Relaxed structures: Ge0.90625Sn0.09375/Ge0.875Sn0.125 on Ge(001)

Each layer is strained to the substrate's lattice, and an alloy is one quasirandom cell.

A superlattice of the two layers (Ge88Sn8), relaxed in r2SCAN:
96
Lattice="7.9903 0 0 0 7.9903 0 0 0 34.9843" pbc="T T T"
Ge 7.962 0.007 0.716
Ge 7.977 3.988 0.726
Ge 4.01 4.088 0.791
Ge 4.025 7.897 0.779
Ge 1.987 7.979 2.118
Ge 1.986 4.006 2.168
Ge 6.006 4.019 2.208
Ge 6.006 7.964 2.212
Ge 2.015 1.97 3.557
Ge 5.979 1.996 3.613
Ge 1.969 6.02 3.566
Ge 6.018 5.99 3.672
Ge 0.026 1.973 4.989
Ge 3.972 1.976 5.046
Ge 3.944 6.01 5.014
Ge 0.049 6.01 5.06
Ge 0.106 3.967 6.394
Ge 3.88 4.008 6.421
Ge 0.025 0.021 6.484
Ge 3.973 7.971 6.507
Sn 6.004 4.052 7.88
Ge 6.011 7.947 7.888
Ge 1.982 0.021 7.971
Ge 1.976 3.967 7.955
Ge 1.917 5.987 9.353
Ge 6.092 6.087 9.433
Ge 1.994 1.996 9.462
Sn 5.98 1.919 9.555
Ge 0.033 6.014 10.915
Sn 3.981 6.008 10.92
Ge 0.108 1.984 11.016
Ge 3.873 1.979 11.033
Ge 0.026 4.016 12.387
Ge 0.054 7.974 12.421
Ge 3.945 0.061 12.506
Ge 3.973 3.929 12.472
Ge 6.011 0.021 13.826
Ge 6.012 3.971 13.833
Ge 1.982 4.002 13.887
Ge 1.98 7.984 13.935
Ge 5.984 5.996 15.233
Ge 1.971 2.008 15.33
Ge 6.024 1.991 15.291
Ge 2.007 5.981 15.328
Ge 4.01 1.996 16.712
Ge 4.024 5.991 16.724
Ge 7.962 5.991 16.681
Ge 7.979 1.996 16.767
Ge 4.024 3.99 18.146
Ge 7.962 4.031 18.133
Ge 7.979 7.95 18.145
Ge 4.012 0.001 18.156
Ge 1.987 4.026 19.512
Ge 6.005 4.007 19.607
Ge 1.99 7.957 19.562
Ge 6.007 7.971 19.602
Ge 1.915 2.023 20.887
Ge 6.081 1.992 21
Ge 2.016 5.962 21.016
Ge 5.98 5.99 21.071
Ge 0.055 2.018 22.449
Ge 0.027 5.971 22.448
Sn 3.947 2.012 22.463
Ge 3.973 5.962 22.517
Ge 0.106 7.981 23.834
Ge 0.028 4.005 23.927
Ge 3.871 7.913 23.962
Ge 3.978 4.052 24.052
Sn 6.022 0.052 25.363
Ge 6.034 3.967 25.381
Ge 1.949 7.951 25.447
Ge 1.965 4.027 25.461
Ge 1.915 1.993 26.837
Ge 6.09 2.094 26.915
Ge 1.974 5.991 26.96
Sn 5.992 5.922 27.054
Ge 0.031 2.02 28.405
Sn 3.98 2.014 28.411
Ge 0.107 5.982 28.507
Ge 3.871 5.977 28.528
Ge 0.025 0.008 29.868
Ge 0.053 3.996 29.9
Ge 3.944 4.054 30.011
Ge 3.971 7.93 29.978
Ge 6.029 4.03 31.318
Ge 6.029 7.956 31.326
Ge 1.96 4.001 31.428
Ge 1.961 7.986 31.382
Ge 6.078 2.002 32.694
Ge 1.911 1.987 32.793
Ge 6.022 5.987 32.813
Ge 1.971 6.004 32.853
Sn 4.026 1.999 34.261
Ge 7.958 1.997 34.252
Ge 4.01 5.992 34.25
Ge 7.977 5.993 34.291
